Relaxed structures from a DFT study of Te on As's site at the Ga core of the 90° Shockley partial in GaAs (F-43m)

They can include metastable forms and reference structures, such as a clean host or a free molecule. Learned potentials proposed many of the starting structures, and made any amorphous part.

The defect in the dipole's cell (As287Ga288Te, charge +1), relaxed in r2SCAN:
576
Lattice="19.6274 -19.6999 0.0151 21.968 19.6999 -0.0305 0 0 16.0337" pbc="T T T"
Ga 22.717 -15.996 0.01
As 15.68 -13.532 0.01
As 22.62 -13.539 0.007
Ga 18.001 -12.711 0.011
As 10.981 -10.252 0.021
As 17.97 -10.252 0.008
Ga 20.288 -9.436 0.006
As 20.324 -6.976 0.006
As 27.199 -6.99 -0.001
Ga 15.705 -6.151 0.001
Ga 22.641 -6.153 0.002
Ga 29.502 -6.199 0.018
Ga 8.595 -6.119 0.017
As 8.5 -3.662 0.017
As 22.765 -3.693 0.001
As 29.56 -3.742 0.012
Ga 3.808 -2.865 0.014
Ga 18.193 -2.88 0.001
Ga 25.084 -2.862 -0.007
As 18.546 -0.432 0.001
Ga 1.1 0.415 0.021
As 35.445 2.827 0.003
As 21.155 2.872 -0.004
Ga 23.486 3.712 -0.007
Ga 37.756 3.711 -0.012
Ga 16.86 3.824 0
As 30.604 6.107 0.031
As 16.728 6.233 0.004
As 23.589 6.166 -0.003
Ga 19.035 7.017 -0.003
Ga 25.919 6.98 0.002
Ga 32.941 6.959 0
As 12.131 9.412 -0.014
As 25.95 9.44 -0.002
As 19.032 9.455 0.002
Ga 14.428 10.206 0.025
Ga 21.331 10.275 -0.006
Ga 28.276 10.262 0.01
As 21.283 12.726 -0.01
As 28.247 12.726 -0.006
Ga 16.686 13.465 -0.01
Ga 23.586 13.547 -0.013
As 23.472 16.001 -0.022
Ga 18.847 16.799 -0.021
As 3.442 -0.415 0.078
Ga 7.889 0.395 0.056
Ga 30.59 3.622 0.085
As 14.402 12.643 0.068
Ga 31.87 -3.016 0.216
Ga 13.825 0.404 0.28
As 32.428 -0.627 0.724
Ga 11.589 0.581 1.331
As 34.721 -0.617 1.742
Ga 12.178 -6.059 1.944
As 12.239 -3.575 1.854
As 28.791 -0.474 1.948
Ga 24.333 0.428 1.932
As 10.936 2.913 1.901
Ga 8.692 7.015 1.95
As 16.98 -16.816 2.011
Ga 19.285 -15.985 2.015
As 19.169 -13.534 2.012
As 26.039 -13.506 1.988
Ga 14.472 -12.745 2.016
Ga 21.473 -12.715 2.009
As 14.467 -10.263 2.009
As 21.438 -10.26 2.007
As 28.302 -10.256 1.988
Ga 30.609 -9.506 2.001
Ga 9.819 -9.39 2.03
Ga 16.802 -9.438 2.015
Ga 23.738 -9.433 2.007
As 30.603 -7.08 2.007
As 16.842 -6.97 2.02
As 23.768 -6.981 2.005
As 9.828 -6.899 2.017
Ga 19.178 -6.157 2.013
Ga 26.071 -6.174 2
As 5.022 -3.669 2.026
As 19.308 -3.695 2.018
As 26.166 -3.717 1.998
Ga 35.104 -3.035 2.008
Ga 21.645 -2.859 2.002
Ga 28.469 -2.931 2.013
Ga 14.688 -2.845 1.992
As 21.977 -0.41 1.985
Ga 17.515 0.399 2.026
Ga 39.269 0.431 1.971
As 4.233 2.871 1.998
As 17.755 2.862 2.032
As 24.645 2.875 1.987
Ga 34.156 3.575 2.008
Ga 20.059 3.706 2.015
Ga 27.016 3.673 1.997
Ga 6.484 3.755 1.96
As 27.092 6.142 2
As 34.102 6.075 1.995
As 20.138 6.16 2.005
As 13.264 6.267 2.009
Ga 29.44 6.946 2.041
Ga 15.583 6.99 2.026
Ga 22.448 6.994 2.003
As 15.581 9.422 2.026
As 29.464 9.433 2.014
As 22.476 9.45 2.001
Ga 17.873 10.244 2.01
Ga 24.792 10.275 2.001
As 17.83 12.69 2.007
As 24.762 12.735 1.995
Ga 20.116 13.525 1.996
Ga 27.08 13.57 2.001
As 20.002 15.977 1.983
Ga 22.282 16.817 1.98
As 21.954 19.272 1.985
Ga 32.888 -6.302 2.115
Ga 7.342 -2.794 2.063
As 15.227 -0.432 2.085
Ga 4.64 0.423 2.066
As 31.71 2.773 2.138
Ga 13.119 3.871 2.146
As 32.852 -3.872 2.239
As 7.024 -0.34 2.203
Ga 31.035 0.399 2.454
As 11.747 -0.376 3.647
Ga 11.182 -2.77 3.916
As 38.072 -0.43 3.913
Ga 27.647 0.408 3.902
Ga 35.69 0.416 3.879
Ga 9.831 3.802 3.946
As 9.842 6.233 3.941
As 20.437 -16.825 4.017
Ga 22.727 -15.994 4.021
As 15.676 -13.543 4.015
As 22.615 -13.545 4.014
Ga 17.999 -12.72 4.014
Ga 24.903 -12.721 4.008
As 10.982 -10.262 4.027
As 17.971 -10.261 4.013
As 24.862 -10.275 4.007
Ga 27.155 -9.476 3.998
Ga 13.305 -9.391 4.006
Ga 20.289 -9.442 4.011
As 20.328 -6.984 4.011
As 27.156 -7.044 4.005
As 13.324 -6.902 3.984
Ga 29.464 -6.333 4.01
Ga 22.64 -6.154 4.007
Ga 15.683 -6.124 4.025
Ga 8.672 -6.006 4.028
As 29.458 -3.918 4
As 36.235 -3.767 4.032
As 15.784 -3.658 4.041
As 22.761 -3.698 4.003
As 8.694 -3.497 4.031
Ga 3.782 -2.877 4.019
Ga 18.164 -2.854 4.019
Ga 25.075 -2.875 3.998
As 3.438 -0.423 4.018
As 25.349 -0.421 3.973
Ga 1.122 0.421 3.995
Ga 20.88 0.42 4.023
As 28.153 2.83 4.025
As 14.304 2.851 3.995
As 21.174 2.871 4.013
As 35.415 2.858 3.996
As 7.556 2.994 3.993
Ga 16.593 3.7 4.012
Ga 23.503 3.707 3.999
Ga 37.753 3.699 3.978
As 16.689 6.146 4.02
As 23.603 6.168 4.002
Ga 32.942 6.945 4.008
Ga 12.124 7.037 4.019
Ga 18.993 6.969 4.008
Ga 25.933 6.992 4.002
As 19.014 9.418 4.008
As 12.124 9.457 4.013
As 25.973 9.46 4.001
Ga 14.437 10.198 4.04
Ga 21.312 10.255 4.005
Ga 28.304 10.302 4.01
As 21.272 12.708 4
As 28.306 12.786 3.999
Ga 16.687 13.484 4.019
Ga 23.573 13.534 3.996
As 23.454 15.987 3.987
Ga 18.849 16.819 3.98
As 18.527 -0.407 4.077
Ga 14.046 0.37 4.055
Ga 30.573 3.613 4.133
As 30.598 6.099 4.073
As 14.421 12.625 4.079
Ga 31.667 -3.043 4.243
Ga 8.06 0.606 4.289
As 31.154 -0.639 4.771
Ga 10.296 0.597 5.334
As 28.851 -0.622 5.761
As 34.775 -0.48 5.927
Ga 39.247 0.42 5.928
As 10.938 2.919 5.909
As 16.957 -16.825 6.016
Ga 19.269 -15.997 6.019
As 19.159 -13.542 6.021
As 26.039 -13.503 6.025
Ga 14.509 -12.703 6.019
Ga 21.466 -12.723 6.02
As 21.429 -10.268 6.018
As 28.305 -10.259 6.001
As 14.485 -10.236 6.006
Ga 30.602 -9.476 6.033
Ga 9.819 -9.394 6.03
Ga 16.818 -9.429 6.017
Ga 23.729 -9.444 6.01
As 16.857 -6.97 6.013
As 23.754 -6.994 6.013
As 30.6 -7.049 6.039
As 9.828 -6.903 6.029
Ga 19.188 -6.155 6.014
Ga 26.057 -6.203 6.01
Ga 12.175 -6.059 6.008
As 26.126 -3.756 6.01
As 4.997 -3.7 6.014
As 19.319 -3.698 6.01
As 12.227 -3.57 6.007
Ga 28.424 -3.025 5.985
Ga 21.654 -2.865 6.01
Ga 35.077 -2.943 6.018
Ga 7.302 -2.814 6.016
As 21.99 -0.418 6.019
Ga 24.309 0.439 5.998
As 4.225 2.876 6.014
As 17.704 2.863 6.014
As 24.629 2.884 6.011
Ga 13.225 3.716 5.989
Ga 20.023 3.691 6.006
Ga 26.984 3.702 6.003
Ga 34.236 3.691 6.038
Ga 6.486 3.757 6.023
As 20.129 6.149 6.01
As 13.256 6.164 5.992
As 27.081 6.162 6.014
As 34.156 6.153 6.011
Ga 8.701 7.003 5.965
Ga 15.552 6.965 6.023
Ga 22.441 6.98 6.005
Ga 29.425 6.975 6.049
As 15.574 9.404 6.039
As 22.471 9.436 6.006
As 29.459 9.451 6.023
Ga 17.869 10.224 6.013
Ga 24.787 10.259 6.005
As 17.838 12.668 6.01
As 24.751 12.717 5.999
Ga 20.116 13.531 6.002
Ga 27.067 13.546 5.997
As 20.003 15.987 5.989
Ga 22.286 16.826 5.989
As 21.971 19.285 5.964
Ga 32.896 -6.289 6.093
Ga 14.638 -2.792 6.06
As 6.744 -0.404 6.095
Ga 4.463 0.413 6.055
Ga 17.326 0.417 6.073
As 32.865 -3.857 6.173
As 14.933 -0.34 6.204
As 31.91 2.825 6.152
Ga 32.55 0.443 6.46
As 10.192 -0.392 7.638
Ga 10.811 -2.78 7.913
As 25.509 -0.421 7.939
Ga 27.902 0.419 7.897
Ga 35.929 0.392 7.882
Ga 9.863 3.772 7.926
As 20.425 -16.827 8.026
Ga 22.713 -15.996 8.026
As 15.68 -13.532 8.027
As 22.619 -13.539 8.023
Ga 18.001 -12.712 8.028
Ga 24.899 -12.678 8.016
As 10.982 -10.252 8.038
As 17.97 -10.253 8.026
As 24.874 -10.235 8.016
Ga 13.315 -9.418 8.015
Ga 20.288 -9.435 8.023
Ga 27.177 -9.436 8.004
As 20.325 -6.976 8.023
As 27.199 -6.989 8.015
As 13.355 -6.945 7.991
Ga 22.641 -6.153 8.019
Ga 29.5 -6.195 8.034
Ga 8.595 -6.118 8.034
Ga 15.704 -6.146 8.018
As 36.226 -3.794 8.005
As 8.501 -3.662 8.034
As 15.833 -3.689 8.014
As 22.765 -3.693 8.018
As 29.56 -3.74 8.028
Ga 3.807 -2.866 8.031
Ga 18.191 -2.87 8.018
Ga 25.084 -2.863 8.01
As 18.535 -0.425 8.018
As 38.223 -0.437 7.965
Ga 1.1 0.415 8.037
Ga 20.857 0.422 8.001
As 35.445 2.827 8.02
As 7.623 2.877 7.998
As 21.148 2.871 8.013
As 28.191 2.858 7.983
As 14.368 2.993 8.004
Ga 23.48 3.711 8.01
Ga 37.756 3.711 8.005
Ga 16.647 3.755 8.016
As 30.604 6.107 8.048
As 9.837 6.205 7.96
As 16.715 6.188 8.021
As 23.587 6.165 8.014
Ga 12.132 6.984 7.99
Ga 19.009 6.996 8.014
Ga 25.917 6.979 8.019
Ga 32.941 6.959 8.017
As 12.131 9.413 8.002
As 19.025 9.44 8.019
As 25.949 9.439 8.015
Ga 14.426 10.209 8.042
Ga 21.323 10.268 8.01
Ga 28.275 10.262 8.027
As 21.28 12.721 8.007
As 28.246 12.726 8.011
Ga 16.686 13.466 8.007
Ga 23.583 13.545 8.004
As 23.471 15.999 7.995
Ga 18.847 16.8 7.996
As 3.442 -0.417 8.093
Ga 7.901 0.397 8.074
Ga 30.591 3.622 8.102
As 14.402 12.646 8.085
Ga 31.87 -3.015 8.232
Ga 13.885 0.611 8.29
As 32.428 -0.626 8.741
Ga 11.638 0.607 9.314
As 34.721 -0.616 9.758
As 12.239 -3.572 9.868
Ga 24.331 0.428 9.949
As 10.966 2.93 9.909
As 16.98 -16.816 10.028
Ga 19.284 -15.986 10.033
As 19.169 -13.534 10.029
As 26.04 -13.506 10.003
Ga 14.473 -12.745 10.033
Ga 21.473 -12.715 10.026
As 14.467 -10.263 10.026
As 21.438 -10.26 10.024
As 28.301 -10.256 10.003
Ga 30.607 -9.499 10.01
Ga 9.819 -9.389 10.046
Ga 16.802 -9.437 10.031
Ga 23.738 -9.433 10.023
As 30.602 -7.075 10.022
As 16.842 -6.969 10.035
As 23.768 -6.981 10.022
As 9.829 -6.898 10.033
Ga 19.178 -6.155 10.029
Ga 26.072 -6.174 10.017
Ga 12.178 -6.055 9.96
As 5.022 -3.67 10.043
As 19.308 -3.693 10.033
As 26.166 -3.717 10.015
Ga 35.104 -3.034 10.024
Ga 21.645 -2.859 10.018
Ga 28.469 -2.931 10.03
Ga 14.681 -2.818 9.995
As 28.791 -0.474 9.966
As 21.975 -0.41 10
Ga 17.501 0.41 10.048
Ga 39.269 0.431 9.988
As 4.228 2.87 10.013
As 17.724 2.868 10.019
As 24.646 2.874 10.001
Ga 34.157 3.575 10.025
Ga 20.028 3.702 10.018
Ga 27.017 3.673 10.013
Ga 6.478 3.754 9.97
Ga 13.206 3.824 9.958
As 27.093 6.141 10.016
As 34.102 6.075 10.012
As 13.27 6.241 10.013
As 20.134 6.156 10.017
Ga 8.694 7.014 9.956
Ga 15.573 6.992 10.019
Ga 22.443 6.991 10.018
As 15.581 9.424 10.04
As 22.474 9.448 10.017
As 29.465 9.433 10.031
Ga 17.872 10.244 10.023
Ga 24.79 10.274 10.017
As 17.831 12.69 10.023
As 24.761 12.733 10.012
Ga 20.116 13.525 10.012
Ga 27.079 13.569 10.018
As 20.003 15.977 10
Ga 22.282 16.817 9.997
As 21.954 19.272 10.001
Ga 32.888 -6.3 10.131
Ga 7.341 -2.795 10.079
As 15.212 -0.406 10.078
Ga 4.639 0.423 10.08
Ga 29.44 6.946 10.058
As 7.023 -0.342 10.216
As 31.71 2.773 10.155
As 32.852 -3.871 10.256
Ga 31.035 0.399 10.471
As 11.745 -0.368 11.643
Ga 11.184 -2.761 11.927
As 38.073 -0.43 11.93
Ga 27.648 0.408 11.919
Ga 35.69 0.416 11.896
As 14.304 2.853 11.926
Ga 9.828 3.805 11.921
As 20.436 -16.825 12.035
Ga 22.727 -15.994 12.037
As 15.676 -13.543 12.032
As 22.615 -13.544 12.03
Ga 17.999 -12.72 12.031
Ga 24.904 -12.721 12.022
As 10.982 -10.262 12.043
As 17.972 -10.261 12.03
As 24.862 -10.275 12.024
Ga 27.155 -9.477 12.013
Ga 13.305 -9.39 12.022
Ga 20.29 -9.442 12.028
As 20.328 -6.984 12.027
As 27.156 -7.044 12.022
As 13.324 -6.901 12
Ga 29.464 -6.333 12.028
Ga 22.64 -6.154 12.024
Ga 15.682 -6.12 12.036
Ga 8.673 -6.004 12.044
As 29.459 -3.918 12.018
As 36.235 -3.767 12.048
As 15.782 -3.654 12.041
As 22.761 -3.698 12.02
As 8.696 -3.495 12.047
Ga 3.782 -2.878 12.035
Ga 18.163 -2.855 12.035
Ga 25.075 -2.875 12.015
As 3.437 -0.423 12.033
As 25.349 -0.422 11.989
Ga 1.121 0.421 12.011
Ga 20.88 0.42 12.039
As 28.153 2.83 12.041
As 21.174 2.871 12.01
As 35.415 2.858 12.013
As 7.554 2.995 12
Ga 16.592 3.7 12.009
Ga 23.503 3.708 12.009
Ga 37.753 3.699 11.995
As 16.69 6.147 12.019
As 9.839 6.235 11.953
As 23.603 6.168 12.015
Ga 32.943 6.945 12.025
Ga 12.12 7.043 11.995
Ga 18.993 6.969 12.019
Ga 25.933 6.992 12.018
As 19.014 9.418 12.022
As 12.123 9.461 12.019
As 25.973 9.46 12.017
Ga 21.313 10.255 12.021
Ga 28.304 10.303 12.026
As 21.272 12.708 12.016
As 28.306 12.786 12.016
Ga 16.687 13.484 12.034
Ga 23.573 13.534 12.013
As 23.453 15.987 12.003
Ga 18.849 16.819 11.997
As 18.527 -0.408 12.09
Ga 14.039 0.375 12.059
Ga 30.573 3.613 12.15
As 30.599 6.099 12.09
Ga 14.437 10.199 12.051
As 14.421 12.626 12.095
Ga 31.667 -3.043 12.26
Ga 8.05 0.607 12.3
As 31.154 -0.639 12.788
Ga 10.291 0.584 13.331
As 28.851 -0.622 13.779
Ga 13.124 3.795 13.788
As 34.775 -0.481 13.944
Ga 39.247 0.42 13.945
As 10.897 2.918 13.912
As 16.958 -16.825 14.033
Ga 19.27 -15.997 14.037
As 19.159 -13.542 14.039
As 26.038 -13.503 14.041
Ga 14.509 -12.703 14.036
Ga 21.466 -12.724 14.037
As 21.43 -10.268 14.035
As 28.304 -10.259 14.018
As 14.485 -10.236 14.023
Ga 30.604 -9.481 14.045
Ga 9.819 -9.394 14.047
Ga 16.817 -9.428 14.032
Ga 23.73 -9.444 14.026
As 16.856 -6.969 14.027
As 23.754 -6.994 14.03
As 9.827 -6.903 14.045
Ga 19.188 -6.156 14.03
Ga 26.057 -6.203 14.027
Ga 12.174 -6.06 14.024
As 26.126 -3.757 14.028
As 4.997 -3.7 14.031
As 19.319 -3.7 14.025
As 12.225 -3.57 14.02
Ga 28.424 -3.026 14.003
Ga 21.655 -2.865 14.026
Ga 35.077 -2.944 14.035
Ga 7.302 -2.814 14.03
As 21.993 -0.418 14.034
Ga 24.312 0.44 14.014
As 4.228 2.877 14.03
As 17.734 2.856 14.001
As 24.628 2.885 14.024
Ga 20.053 3.694 14.009
Ga 26.983 3.702 14.018
Ga 6.489 3.758 14.034
As 13.251 6.208 13.992
As 20.133 6.153 14.023
As 27.081 6.162 14.03
As 34.155 6.153 14.028
Ga 8.698 7.005 13.973
Ga 15.566 6.969 14.015
Ga 22.446 6.982 14.02
As 22.473 9.439 14.022
As 29.458 9.451 14.039
Ga 17.872 10.226 14.025
Ga 24.789 10.26 14.021
As 17.838 12.67 14.026
As 24.752 12.718 14.015
Ga 20.117 13.531 14.018
Ga 27.067 13.547 14.014
As 20.004 15.988 14.006
Ga 22.286 16.826 14.006
As 21.971 19.285 13.981
As 30.601 -7.053 14.056
Ga 32.896 -6.29 14.109
Ga 14.641 -2.814 14.067
As 6.739 -0.404 14.108
Ga 4.459 0.414 14.071
Ga 17.34 0.406 14.093
Ga 34.236 3.691 14.055
Ga 29.425 6.975 14.066
As 15.575 9.407 14.053
As 32.865 -3.858 14.19
As 14.94 -0.36 14.201
As 31.909 2.825 14.169
Ga 32.55 0.443 14.477
As 10.179 -0.394 15.649
Ga 10.811 -2.785 15.93
Ga 27.902 0.42 15.914
Ga 35.928 0.391 15.899
Ga 9.857 3.784 15.942
As 20.427 -16.826 16.044
Ga 24.9 -12.678 16.033
As 24.875 -10.236 16.033
Ga 13.315 -9.419 16.032
Ga 27.177 -9.436 16.022
As 13.355 -6.946 16.007
As 36.225 -3.795 16.022
As 15.833 -3.694 16.03
As 25.509 -0.421 15.955
As 38.223 -0.437 15.982
Ga 20.867 0.423 16.018
As 7.623 2.877 16.015
As 28.189 2.858 15.999
Te 14.371 3.007 16.008
As 9.828 6.21 15.978
Ga 12.119 6.983 16.009
